Relaxed structures from a DFT study of W at the coincidence interface of Ru(0001) with Ti-terminated TiN(111)

They can include metastable forms and reference structures, such as a clean host or a free molecule. Learned potentials proposed many of the starting structures, and made any amorphous part.

A periodic cell (N39Ru95Ti52W), relaxed in r2SCAN with the first 42 atoms held:
187
Lattice="10.8172 0 0 -5.4086 9.368 0 5.4086 -3.1227 22.3658" pbc="T T T"
N 11.245 -1.65 18.346
N 12.058 1.209 18.323
N 4.123 1.935 18.346
N 9.988 3.342 18.346
N 8.332 -2.351 18.398
N 14.12 -0.964 18.357
N 6.186 -0.238 18.398
N 9.146 0.509 18.357
N 7.038 2.648 18.37
N 2.091 4.081 18.357
N 4.997 4.837 18.37
N 7.913 5.509 18.37
N 0.021 6.216 18.398
Ti 4.906 -1.505 19.528
Ti 7.875 -0.608 19.528
Ti 10.822 0.037 19.503
Ti 2.873 0.724 19.503
Ti 5.772 1.468 19.542
Ti 11.661 2.865 19.503
Ti 6.649 4.332 19.535
Ti 9.567 5.004 19.542
Ti 1.758 5.74 19.528
Ti 4.608 6.523 19.542
Ti 12.869 -2.195 19.551
Ti 8.705 2.208 19.551
Ti 3.782 3.613 19.551
Ru 5.323 3.512 21.736
Ru 8.022 3.593 21.736
Ru 6.603 5.89 21.736
Ru 10.685 -1.152 21.754
Ru 13.416 -1.059 21.762
Ru 3.972 1.2 21.754
Ru 6.758 1.179 21.762
Ru 9.415 1.167 21.762
Ru 12.058 1.209 21.77
Ru 2.526 3.518 21.762
Ru 10.7 3.578 21.754
Ru 3.865 5.813 21.762
Ru 9.325 6.002 21.762
Ru 8.022 -1.197 21.864
Ru 5.342 -1.083 21.864
Ru 1.175 5.907 21.864
Ru 5.276 0.406 1.529
Ru 7.974 0.435 1.529
Ru 3.95 2.762 1.549
Ru 6.637 2.769 1.523
Ru 9.356 2.783 1.55
Ru -0.083 5.107 1.529
Ru 2.61 5.133 1.529
Ru 5.298 5.124 1.523
Ru 8.007 5.105 1.524
Ru -1.459 7.429 1.529
Ru 1.238 7.456 1.504
Ru 3.933 7.484 1.53
Ru 6.636 7.454 1.55
Ru 2.587 0.401 1.585
Ru 10.682 0.446 1.585
Ru 1.265 2.782 1.585
Ru 6.641 -0.359 3.645
Ru 5.296 1.981 3.638
Ru 7.997 1.994 3.634
Ru -1.46 4.339 3.639
Ru 3.946 4.331 3.635
Ru -2.822 6.671 3.635
Ru -0.106 6.674 3.645
Ru 2.586 6.683 3.644
Ru 5.285 6.677 3.638
Ru 1.228 -0.36 3.672
Ru 3.95 -0.372 3.653
Ru 9.329 -0.349 3.652
Ru -0.119 2.003 3.671
Ru 2.602 1.986 3.671
Ru 1.25 4.35 3.653
Ru 6.645 4.332 3.658
Ru 2.59 0.418 5.794
Ru 5.296 0.428 5.82
Ru 7.988 0.44 5.817
Ru 10.686 0.434 5.794
Ru 1.244 2.781 5.792
Ru 3.963 2.771 5.811
Ru 6.648 2.772 5.815
Ru 9.337 2.795 5.811
Ru -0.119 5.121 5.818
Ru 2.599 5.116 5.816
Ru 5.288 5.111 5.815
Ru 7.994 5.12 5.815
Ru -1.475 7.446 5.817
Ru 6.63 7.437 5.811
Ru 1.235 7.457 5.823
Ru 3.934 7.453 5.819
Ru 3.933 -0.363 7.914
Ru 12.024 -0.363 7.882
Ru 6.652 -0.343 7.944
Ru 9.337 -0.343 7.916
Ru 2.609 1.975 7.88
Ru 5.304 1.982 7.934
Ru 8.026 2.005 7.932
Ru 10.7 2.021 7.881
Ru 1.246 4.338 7.912
Ru 3.933 4.3 7.93
Ru 9.349 4.352 7.933
Ru -0.13 6.683 7.942
Ru 2.586 6.663 7.943
Ru 5.274 6.668 7.935
Ru 7.967 6.697 7.933
W 6.643 4.334 8.005
Ru 2.539 0.385 9.965
Ru 10.674 0.494 9.966
Ru 1.293 2.763 9.96
Ru 5.281 0.356 10.072
Ru 8.012 0.444 10.081
Ru 3.964 2.666 10.078
Ru 6.676 2.752 10.118
Ru 9.425 2.854 10.08
Ru -0.05 5.149 10.071
Ru 2.585 5.088 10.08
Ru 5.253 5.092 10.117
Ru 7.995 5.158 10.117
Ru -1.495 7.471 10.082
Ru 1.233 7.458 10.059
Ru 3.873 7.499 10.074
Ru 6.533 7.485 10.08
Ti 5.018 -1.431 12.33
Ti 7.889 -0.743 12.331
Ti 10.836 -0.096 12.305
Ti 2.988 0.795 12.304
Ti 5.844 1.488 12.289
Ti 8.697 2.139 12.301
Ti 0.73 2.921 12.305
Ti 3.735 3.657 12.302
Ti 6.653 4.332 12.281
Ti 9.519 5.051 12.29
Ti 1.641 5.797 12.33
Ti 4.596 6.455 12.289
Ti 7.526 7.198 12.302
N 12.523 -0.467 13.438
N 10.38 1.645 13.437
N 2.463 2.444 13.437
N 9.565 -1.215 13.479
N 4.591 0.258 13.48
N 7.465 0.944 13.493
N 5.388 3.153 13.47
N 8.303 3.825 13.469
N 0.392 4.581 13.479
N 3.312 5.32 13.492
N 6.263 6.013 13.469
N -1.64 6.727 13.492
N 1.243 7.454 13.512
Ti 12.06 1.208 14.634
Ti 11.237 -1.673 14.675
Ti 3.329 -0.954 14.668
Ti 6.226 -0.236 14.683
Ti 9.145 0.483 14.668
Ti 4.148 1.937 14.674
Ti 7.051 2.641 14.678
Ti 9.975 3.36 14.674
Ti 2.071 4.096 14.667
Ti 4.987 4.829 14.678
Ti 7.913 5.523 14.678
Ti 0.001 6.245 14.682
Ti 2.91 6.983 14.683
N 12.902 -2.158 15.913
N 4.987 -1.438 15.937
N 7.895 -0.712 15.937
N 10.815 0.006 15.9
N 2.905 0.731 15.9
N 5.808 1.452 15.924
N 8.722 2.162 15.912
N 11.641 2.887 15.899
N 3.736 3.622 15.912
N 6.651 4.331 15.918
N 9.565 5.04 15.924
N 1.661 5.774 15.937
N 4.58 6.5 15.924
Ti 6.65 -1.914 17.198
Ti 9.564 -1.189 17.168
Ti 12.486 -0.469 17.152
Ti 4.564 0.247 17.169
Ti 7.471 0.97 17.164
Ti 10.392 1.677 17.152
Ti 2.481 2.419 17.153
Ti 5.386 3.139 17.158
Ti 8.316 3.832 17.157
Ti 0.412 4.568 17.169
Ti 3.329 5.301 17.164
Ti 6.25 6.022 17.157
Ti 9.151 6.722 17.164

A periodic cell (N39Ru95Ti52W), relaxed in r2SCAN with the first 42 atoms held:
187
Lattice="10.8172 0 0 -5.4086 9.368 0 5.4086 -3.1227 22.3658" pbc="T T T"
N 11.245 -1.65 18.346
N 12.058 1.209 18.323
N 4.123 1.935 18.346
N 9.988 3.342 18.346
N 8.332 -2.351 18.398
N 14.12 -0.964 18.357
N 6.186 -0.238 18.398
N 9.146 0.509 18.357
N 7.038 2.648 18.37
N 2.091 4.081 18.357
N 4.997 4.837 18.37
N 7.913 5.509 18.37
N 0.021 6.216 18.398
Ti 4.906 -1.505 19.528
Ti 7.875 -0.608 19.528
Ti 10.822 0.037 19.503
Ti 2.873 0.724 19.503
Ti 5.772 1.468 19.542
Ti 11.661 2.865 19.503
Ti 6.649 4.332 19.535
Ti 9.567 5.004 19.542
Ti 1.758 5.74 19.528
Ti 4.608 6.523 19.542
Ti 12.869 -2.195 19.551
Ti 8.705 2.208 19.551
Ti 3.782 3.613 19.551
Ru 5.323 3.512 21.736
Ru 8.022 3.593 21.736
Ru 6.603 5.89 21.736
Ru 10.685 -1.152 21.754
Ru 13.416 -1.059 21.762
Ru 3.972 1.2 21.754
Ru 6.758 1.179 21.762
Ru 9.415 1.167 21.762
Ru 12.058 1.209 21.77
Ru 2.526 3.518 21.762
Ru 10.7 3.578 21.754
Ru 3.865 5.813 21.762
Ru 9.325 6.002 21.762
Ru 8.022 -1.197 21.864
Ru 5.342 -1.083 21.864
Ru 1.175 5.907 21.864
Ru 5.275 0.407 1.532
Ru 7.971 0.438 1.528
Ru 3.948 2.762 1.547
Ru 6.636 2.765 1.519
Ru -0.086 5.108 1.532
Ru 2.61 5.132 1.532
Ru 5.295 5.127 1.523
Ru 8.007 5.106 1.522
Ru -1.459 7.428 1.529
Ru 1.235 7.456 1.501
Ru 3.934 7.482 1.535
Ru 2.587 0.402 1.582
Ru 10.681 0.447 1.585
Ru 1.263 2.783 1.585
Ru 9.355 2.783 1.55
Ru 6.632 7.454 1.552
Ru 6.636 -0.357 3.645
Ru 9.328 -0.344 3.645
Ru 5.296 1.978 3.644
Ru 7.988 1.993 3.643
Ru -1.464 4.342 3.647
Ru 3.941 4.337 3.637
Ru 6.648 4.332 3.635
Ru -2.821 6.662 3.635
Ru -0.11 6.673 3.646
Ru 2.582 6.678 3.636
Ru 1.22 -0.356 3.664
Ru 3.948 -0.371 3.652
Ru -0.122 2.003 3.672
Ru 2.6 1.987 3.671
Ru 1.247 4.349 3.655
Ru 5.28 6.673 3.66
Ru 2.583 0.416 5.79
Ru 5.292 0.427 5.821
Ru 7.985 0.441 5.818
Ru 10.681 0.431 5.795
Ru 1.239 2.781 5.793
Ru 3.955 2.771 5.811
Ru 6.644 2.78 5.818
Ru 9.334 2.793 5.811
Ru -0.123 5.122 5.82
Ru 2.595 5.117 5.817
Ru 5.288 5.103 5.821
Ru 7.98 5.12 5.819
Ru -1.481 7.445 5.817
Ru 6.633 7.445 5.807
Ru 1.23 7.456 5.821
Ru 3.923 7.457 5.816
Ru 3.923 -0.362 7.915
Ru 6.644 -0.347 7.942
Ru 9.337 -0.33 7.923
Ru 12.015 -0.346 7.884
Ru 2.601 1.971 7.877
Ru 5.309 1.985 7.933
Ru 8.007 2.013 7.93
Ru 10.694 2.017 7.882
Ru 1.24 4.337 7.913
Ru 3.924 4.3 7.933
Ru 9.331 4.362 7.934
Ru -0.135 6.685 7.942
Ru 2.566 6.655 7.945
Ru 7.966 6.675 7.936
Ru 6.648 4.327 7.963
W 5.262 6.652 7.971
Ru 2.531 0.386 9.97
Ru 10.663 0.5 9.988
Ru 1.29 2.76 9.96
Ru 5.271 0.358 10.067
Ru 7.994 0.455 10.07
Ru 3.956 2.657 10.07
Ru 6.679 2.771 10.1
Ru 9.42 2.855 10.069
Ru 5.264 5.046 10.115
Ru -0.059 5.149 10.067
Ru 2.583 5.086 10.085
Ru 7.955 5.153 10.104
Ru -1.506 7.466 10.083
Ru 1.215 7.462 10.063
Ru 3.848 7.516 10.1
Ru 6.519 7.485 10.096
Ti 5.022 -1.432 12.331
Ti 7.895 -0.746 12.332
Ti 10.84 -0.097 12.318
Ti 2.994 0.795 12.306
Ti 5.845 1.489 12.284
Ti 8.697 2.139 12.292
Ti 0.73 2.921 12.303
Ti 3.74 3.659 12.297
Ti 6.659 4.329 12.31
Ti 9.524 5.049 12.284
Ti 1.645 5.799 12.331
Ti 4.613 6.453 12.274
Ti 7.535 7.199 12.294
N 12.528 -0.468 13.44
N 10.381 1.646 13.438
N 2.466 2.445 13.435
N 9.569 -1.216 13.482
N 4.595 0.256 13.479
N 7.469 0.942 13.489
N 5.391 3.152 13.467
N 8.307 3.824 13.467
N 0.395 4.581 13.476
N 3.318 5.321 13.488
N 6.27 6.013 13.471
N -1.639 6.726 13.492
N 1.247 7.455 13.512
Ti 12.064 1.207 14.635
Ti 11.242 -1.677 14.675
Ti 3.331 -0.953 14.667
Ti 6.228 -0.237 14.682
Ti 9.148 0.485 14.669
Ti 4.153 1.939 14.672
Ti 7.053 2.637 14.678
Ti 9.974 3.359 14.671
Ti 2.072 4.093 14.666
Ti 4.988 4.828 14.681
Ti 7.922 5.521 14.681
Ti 0.007 6.244 14.682
Ti 2.914 6.984 14.683
N 12.905 -2.159 15.913
N 4.989 -1.438 15.937
N 7.896 -0.712 15.936
N 10.817 0.006 15.9
N 2.907 0.732 15.899
N 5.809 1.452 15.924
N 8.723 2.162 15.912
N 11.642 2.887 15.898
N 3.737 3.621 15.911
N 6.652 4.33 15.918
N 9.569 5.04 15.924
N 1.663 5.774 15.936
N 4.582 6.5 15.925
Ti 6.651 -1.915 17.2
Ti 9.565 -1.189 17.168
Ti 12.486 -0.47 17.153
Ti 4.565 0.247 17.168
Ti 7.472 0.969 17.163
Ti 10.393 1.678 17.152
Ti 2.483 2.419 17.153
Ti 5.386 3.139 17.159
Ti 8.316 3.831 17.158
Ti 0.412 4.568 17.169
Ti 3.329 5.301 17.163
Ti 6.251 6.023 17.158
Ti 9.152 6.722 17.164

A periodic cell (N39Ru95Ti52W), relaxed in r2SCAN with the first 42 atoms held:
187
Lattice="10.8172 0 0 -5.4086 9.368 0 5.4086 -3.1227 22.3658" pbc="T T T"
N 11.245 -1.65 18.346
N 12.058 1.209 18.323
N 4.123 1.935 18.346
N 9.988 3.342 18.346
N 8.332 -2.351 18.398
N 14.12 -0.964 18.357
N 6.186 -0.238 18.398
N 9.146 0.509 18.357
N 7.038 2.648 18.37
N 2.091 4.081 18.357
N 4.997 4.837 18.37
N 7.913 5.509 18.37
N 0.021 6.216 18.398
Ti 4.906 -1.505 19.528
Ti 7.875 -0.608 19.528
Ti 10.822 0.037 19.503
Ti 2.873 0.724 19.503
Ti 5.772 1.468 19.542
Ti 11.661 2.865 19.503
Ti 6.649 4.332 19.535
Ti 9.567 5.004 19.542
Ti 1.758 5.74 19.528
Ti 4.608 6.523 19.542
Ti 12.869 -2.195 19.551
Ti 8.705 2.208 19.551
Ti 3.782 3.613 19.551
Ru 5.323 3.512 21.736
Ru 8.022 3.593 21.736
Ru 6.603 5.89 21.736
Ru 10.685 -1.152 21.754
Ru 13.416 -1.059 21.762
Ru 3.972 1.2 21.754
Ru 6.758 1.179 21.762
Ru 9.415 1.167 21.762
Ru 12.058 1.209 21.77
Ru 2.526 3.518 21.762
Ru 10.7 3.578 21.754
Ru 3.865 5.813 21.762
Ru 9.325 6.002 21.762
Ru 8.022 -1.197 21.864
Ru 5.342 -1.083 21.864
Ru 1.175 5.907 21.864
Ru 5.279 0.409 1.532
Ru 7.975 0.441 1.533
Ru 3.951 2.764 1.548
Ru 6.639 2.768 1.523
Ru -0.081 5.11 1.529
Ru 2.612 5.134 1.53
Ru 5.298 5.127 1.52
Ru 8.01 5.107 1.522
Ru -1.458 7.43 1.532
Ru 1.239 7.455 1.501
Ru 3.936 7.483 1.53
Ru 2.589 0.402 1.584
Ru 10.684 0.447 1.585
Ru 1.267 2.784 1.583
Ru 9.355 2.783 1.552
Ru 6.637 7.455 1.551
Ru 6.639 -0.355 3.635
Ru 9.337 -0.345 3.643
Ru 5.302 1.977 3.638
Ru 3.95 4.34 3.643
Ru 6.653 4.339 3.636
Ru -1.462 4.351 3.637
Ru -2.816 6.67 3.645
Ru -0.103 6.675 3.646
Ru 2.59 6.683 3.644
Ru 5.285 6.677 3.646
Ru 1.231 -0.357 3.674
Ru 3.953 -0.369 3.654
Ru -0.113 2.001 3.664
Ru 2.605 1.989 3.671
Ru 7.994 1.996 3.657
Ru 1.255 4.354 3.653
Ru 2.596 0.423 5.794
Ru 5.306 0.433 5.822
Ru 7.995 0.436 5.814
Ru 10.689 0.44 5.794
Ru 1.248 2.785 5.79
Ru 3.966 2.774 5.81
Ru 6.648 2.786 5.816
Ru 9.35 2.801 5.81
Ru -0.113 5.126 5.818
Ru 2.604 5.12 5.817
Ru 5.3 5.112 5.816
Ru 7.994 5.118 5.818
Ru 6.635 7.444 5.812
Ru -1.469 7.45 5.819
Ru 1.24 7.462 5.82
Ru 3.939 7.459 5.818
Ru 3.944 -0.355 7.915
Ru 12.032 -0.354 7.882
Ru 6.65 -0.342 7.945
Ru 9.362 -0.342 7.922
Ru 2.617 1.983 7.877
Ru 5.31 1.982 7.935
Ru 10.719 2.015 7.884
Ru 1.25 4.343 7.913
Ru 3.955 4.314 7.931
Ru 9.344 4.38 7.938
Ru -0.119 6.689 7.941
Ru 2.592 6.671 7.941
Ru 5.277 6.662 7.933
Ru 7.973 6.685 7.936
W 8.023 2.012 7.967
Ru 6.65 4.354 7.96
Ru 2.55 0.393 9.963
Ru 10.691 0.512 9.984
Ru 1.315 2.774 9.964
Ru 5.296 0.368 10.081
Ru 8.023 0.459 10.106
Ru 3.972 2.672 10.074
Ru 6.692 2.79 10.107
Ru 9.469 2.88 10.093
Ru 2.601 5.099 10.072
Ru 5.274 5.084 10.097
Ru -0.036 5.163 10.073
Ru 7.974 5.155 10.101
Ru -1.489 7.475 10.076
Ru 1.246 7.463 10.063
Ru 3.886 7.498 10.072
Ru 6.541 7.495 10.068
Ti 5.016 -1.437 12.33
Ti 7.884 -0.751 12.329
Ti 10.823 -0.101 12.309
Ti 2.984 0.791 12.305
Ti 5.838 1.478 12.298
Ti 8.68 2.131 12.283
Ti 0.723 2.913 12.309
Ti 3.732 3.657 12.293
Ti 6.649 4.329 12.304
Ti 9.519 5.048 12.289
Ti 1.635 5.792 12.332
Ti 4.594 6.452 12.285
Ti 7.526 7.192 12.291
N 12.518 -0.472 13.434
N 10.371 1.642 13.439
N 2.46 2.441 13.435
N 9.557 -1.219 13.482
N 4.587 0.253 13.48
N 7.46 0.942 13.498
N 5.385 3.151 13.467
N 8.3 3.822 13.468
N 0.39 4.574 13.478
N 3.308 5.316 13.49
N 6.26 6.011 13.466
N -1.643 6.724 13.489
N 1.242 7.451 13.514
Ti 12.057 1.203 14.636
Ti 11.236 -1.678 14.673
Ti 3.327 -0.956 14.666
Ti 6.221 -0.242 14.685
Ti 9.141 0.479 14.669
Ti 4.146 1.938 14.671
Ti 7.046 2.639 14.682
Ti 9.968 3.356 14.671
Ti 2.067 4.091 14.666
Ti 4.983 4.826 14.678
Ti 7.911 5.524 14.68
Ti 0 6.239 14.684
Ti 2.906 6.979 14.684
N 12.9 -2.159 15.912
N 4.985 -1.441 15.937
N 7.893 -0.714 15.938
N 10.813 0.004 15.899
N 2.904 0.73 15.899
N 5.805 1.45 15.924
N 8.719 2.16 15.913
N 11.638 2.885 15.898
N 3.734 3.62 15.912
N 6.649 4.33 15.918
N 9.563 5.038 15.923
N 1.659 5.772 15.937
N 4.578 6.499 15.924
Ti 6.649 -1.915 17.199
Ti 9.563 -1.19 17.169
Ti 12.484 -0.471 17.152
Ti 4.562 0.246 17.17
Ti 7.47 0.969 17.164
Ti 10.391 1.678 17.151
Ti 2.481 2.417 17.152
Ti 5.384 3.138 17.159
Ti 8.315 3.831 17.158
Ti 0.412 4.567 17.169
Ti 3.328 5.3 17.163
Ti 6.249 6.021 17.157
Ti 9.151 6.722 17.164

A periodic cell (N39Ru95Ti52W), relaxed in r2SCAN with the first 42 atoms held:
187
Lattice="10.8172 0 0 -5.4086 9.368 0 5.4086 -3.1227 22.3658" pbc="T T T"
N 11.245 -1.65 18.346
N 12.058 1.209 18.323
N 4.123 1.935 18.346
N 9.988 3.342 18.346
N 8.332 -2.351 18.398
N 14.12 -0.964 18.357
N 6.186 -0.238 18.398
N 9.146 0.509 18.357
N 7.038 2.648 18.37
N 2.091 4.081 18.357
N 4.997 4.837 18.37
N 7.913 5.509 18.37
N 0.021 6.216 18.398
Ti 4.906 -1.505 19.528
Ti 7.875 -0.608 19.528
Ti 10.822 0.037 19.503
Ti 2.873 0.724 19.503
Ti 5.772 1.468 19.542
Ti 11.661 2.865 19.503
Ti 6.649 4.332 19.535
Ti 9.567 5.004 19.542
Ti 1.758 5.74 19.528
Ti 4.608 6.523 19.542
Ti 12.869 -2.195 19.551
Ti 8.705 2.208 19.551
Ti 3.782 3.613 19.551
Ru 5.323 3.512 21.736
Ru 8.022 3.593 21.736
Ru 6.603 5.89 21.736
Ru 10.685 -1.152 21.754
Ru 13.416 -1.059 21.762
Ru 3.972 1.2 21.754
Ru 6.758 1.179 21.762
Ru 9.415 1.167 21.762
Ru 12.058 1.209 21.77
Ru 2.526 3.518 21.762
Ru 10.7 3.578 21.754
Ru 3.865 5.813 21.762
Ru 9.325 6.002 21.762
Ru 8.022 -1.197 21.864
Ru 5.342 -1.083 21.864
Ru 1.175 5.907 21.864
Ru 5.276 0.409 1.533
Ru 7.974 0.44 1.528
Ru 3.95 2.765 1.55
Ru 6.637 2.768 1.522
Ru 9.355 2.784 1.548
Ru -0.084 5.11 1.533
Ru 2.61 5.134 1.532
Ru 5.297 5.127 1.522
Ru 8.008 5.107 1.522
Ru -1.458 7.428 1.532
Ru 1.236 7.457 1.506
Ru 3.934 7.485 1.53
Ru 6.634 7.456 1.548
Ru 2.587 0.403 1.582
Ru 10.682 0.448 1.584
Ru 1.265 2.783 1.582
Ru 3.952 -0.365 3.646
Ru 6.638 -0.35 3.638
Ru 5.3 1.984 3.646
Ru 7.991 1.997 3.643
Ru -1.467 4.348 3.639
Ru 3.948 4.339 3.644
Ru 6.645 4.335 3.643
Ru 1.255 4.353 3.646
Ru -2.823 6.666 3.638
Ru 2.588 6.681 3.638
Ru 5.282 6.679 3.646
Ru 1.226 -0.356 3.671
Ru 9.33 -0.344 3.651
Ru -0.119 2.004 3.67
Ru 2.602 1.99 3.672
Ru -0.108 6.676 3.659
Ru 2.589 0.424 5.793
Ru 5.296 0.429 5.82
Ru 7.987 0.445 5.819
Ru 10.686 0.439 5.793
Ru 1.243 2.787 5.789
Ru 3.96 2.774 5.812
Ru 6.648 2.784 5.819
Ru 9.339 2.797 5.809
Ru -0.118 5.122 5.816
Ru 2.597 5.121 5.816
Ru 5.293 5.113 5.82
Ru 7.989 5.121 5.818
Ru 6.63 7.443 5.811
Ru -1.48 7.456 5.816
Ru 1.241 7.464 5.812
Ru 3.932 7.457 5.819
Ru 12.024 -0.356 7.879
Ru 3.931 -0.338 7.918
Ru 6.647 -0.328 7.948
Ru 9.338 -0.336 7.914
Ru 2.603 1.984 7.877
Ru 5.314 1.989 7.934
Ru 8.013 2.02 7.933
Ru 10.699 2.027 7.878
Ru 1.256 4.34 7.914
Ru 3.946 4.314 7.932
Ru 9.329 4.36 7.933
Ru 2.593 6.662 7.945
Ru 5.269 6.664 7.933
Ru 7.957 6.679 7.937
Ru 6.643 4.341 7.962
W -0.133 6.695 7.98
Ru 2.523 0.398 9.969
Ru 10.674 0.505 9.967
Ru 1.292 2.771 9.961
Ru 5.275 0.356 10.081
Ru 8.012 0.459 10.076
Ru 3.962 2.67 10.068
Ru 6.686 2.782 10.095
Ru 9.429 2.86 10.073
Ru -0.043 5.138 10.094
Ru 2.587 5.099 10.089
Ru 5.269 5.078 10.095
Ru 7.972 5.158 10.101
Ru -1.542 7.49 10.104
Ru 1.253 7.482 10.09
Ru 3.877 7.512 10.068
Ru 6.532 7.495 10.072
Ti 5.031 -1.446 12.328
Ti 7.892 -0.748 12.333
Ti 10.838 -0.102 12.304
Ti 2.995 0.788 12.305
Ti 5.844 1.484 12.283
Ti 8.695 2.136 12.29
Ti 0.73 2.917 12.305
Ti 3.735 3.656 12.293
Ti 6.65 4.327 12.298
Ti 9.51 5.051 12.295
Ti 1.638 5.786 12.345
Ti 4.597 6.453 12.281
Ti 7.524 7.191 12.301
N 12.525 -0.472 13.438
N 10.379 1.641 13.436
N 2.466 2.439 13.433
N 9.565 -1.218 13.478
N 4.594 0.249 13.478
N 7.467 0.94 13.489
N 5.388 3.149 13.465
N 8.301 3.82 13.468
N 0.389 4.575 13.481
N 3.314 5.316 13.492
N 6.26 6.01 13.466
N -1.641 6.724 13.494
N 1.247 7.449 13.518
Ti 12.062 1.204 14.633
Ti 11.239 -1.677 14.673
Ti 3.332 -0.958 14.667
Ti 6.226 -0.239 14.684
Ti 9.147 0.481 14.667
Ti 4.151 1.937 14.673
Ti 7.051 2.635 14.678
Ti 9.973 3.357 14.672
Ti 2.072 4.089 14.668
Ti 4.986 4.828 14.677
Ti 7.912 5.519 14.681
Ti 0.002 6.24 14.688
Ti 2.911 6.98 14.686
N 12.903 -2.16 15.913
N 4.988 -1.44 15.938
N 7.896 -0.714 15.937
N 10.816 0.004 15.899
N 2.906 0.73 15.898
N 5.807 1.45 15.923
N 8.721 2.159 15.911
N 11.64 2.885 15.899
N 3.736 3.619 15.912
N 6.65 4.328 15.919
N 9.565 5.037 15.925
N 1.662 5.772 15.938
N 4.581 6.498 15.925
Ti 6.65 -1.915 17.2
Ti 9.564 -1.19 17.169
Ti 12.485 -0.471 17.151
Ti 4.564 0.246 17.168
Ti 7.471 0.969 17.163
Ti 10.392 1.677 17.151
Ti 2.482 2.417 17.153
Ti 5.386 3.138 17.158
Ti 8.315 3.831 17.157
Ti 0.412 4.566 17.17
Ti 3.329 5.3 17.163
Ti 6.25 6.022 17.159
Ti 9.151 6.721 17.164
